Relaxed crystal structures

AgSrTeF (P4/nmm), relaxed in r2SCAN:
{"group": "P4/nmm", "origin": 2, "cell": {"a": 4.333, "c": 9.693}, "sites": [["Sr", "2c", 0.25, 0.25, 0.3656], ["Ag", "2a", 0.75, 0.25, 0], ["Te", "2c", 0.25, 0.25, 0.8013], ["F", "2b", 0.75, 0.25, 0.5]]}

SrRuSbF (P4/nmm), relaxed in r2SCAN:
{"group": "P4/nmm", "origin": 2, "cell": {"a": 4.314, "c": 8.805}, "sites": [["Sr", "2c", 0.25, 0.25, 0.353], ["Ru", "2a", 0.75, 0.25, 0], ["Sb", "2c", 0.25, 0.25, 0.8387], ["F", "2b", 0.75, 0.25, 0.5]]}

SrRhSnF (P4/nmm), relaxed in r2SCAN:
{"group": "P4/nmm", "origin": 2, "cell": {"a": 4.281, "c": 9.107}, "sites": [["Sr", "2c", 0.25, 0.25, 0.3561], ["Rh", "2a", 0.75, 0.25, 0], ["Sn", "2c", 0.25, 0.25, 0.8398], ["F", "2b", 0.75, 0.25, 0.5]]}

SrPdSnF (P4/nmm), relaxed in r2SCAN:
{"group": "P4/nmm", "origin": 2, "cell": {"a": 4.49, "c": 8.489}, "sites": [["Sr", "2c", 0.25, 0.25, 0.3573], ["Pd", "2a", 0.75, 0.25, 0], ["Sn", "2c", 0.25, 0.25, 0.8409], ["F", "2b", 0.75, 0.25, 0.5]]}

SrPdInF (P4/nmm), relaxed in r2SCAN:
{"group": "P4/nmm", "origin": 2, "cell": {"a": 4.186, "c": 9.843}, "sites": [["Sr", "2c", 0.25, 0.25, 0.3625], ["Pd", "2a", 0.75, 0.25, 0], ["In", "2c", 0.25, 0.25, 0.8334], ["F", "2b", 0.75, 0.25, 0.5]]}

SrTcSbF (P4/nmm), relaxed in r2SCAN:
{"group": "P4/nmm", "origin": 2, "cell": {"a": 4.162, "c": 9.616}, "sites": [["Sr", "2c", 0.25, 0.25, 0.3578], ["Tc", "2a", 0.75, 0.25, 0], ["Sb", "2c", 0.25, 0.25, 0.8254], ["F", "2b", 0.75, 0.25, 0.5]]}

SrRuSnF (P4/nmm), relaxed in r2SCAN:
{"group": "P4/nmm", "origin": 2, "cell": {"a": 4.099, "c": 9.958}, "sites": [["Sr", "2c", 0.25, 0.25, 0.3601], ["Ru", "2a", 0.75, 0.25, 0], ["Sn", "2c", 0.25, 0.25, 0.8302], ["F", "2b", 0.75, 0.25, 0.5]]}

SrPdTeF (P4/nmm), relaxed in r2SCAN:
{"group": "P4/nmm", "origin": 2, "cell": {"a": 4.329, "c": 9.054}, "sites": [["Sr", "2c", 0.25, 0.25, 0.3568], ["Pd", "2a", 0.75, 0.25, 0], ["Te", "2c", 0.25, 0.25, 0.8221], ["F", "2b", 0.75, 0.25, 0.5]]}

SrRuGeF (P4/nmm), relaxed in r2SCAN:
{"group": "P4/nmm", "origin": 2, "cell": {"a": 4.303, "c": 8.224}, "sites": [["Sr", "2c", 0.25, 0.25, 0.3396], ["Ru", "2a", 0.75, 0.25, 0], ["Ge", "2c", 0.25, 0.25, 0.8719], ["F", "2b", 0.75, 0.25, 0.5]]}
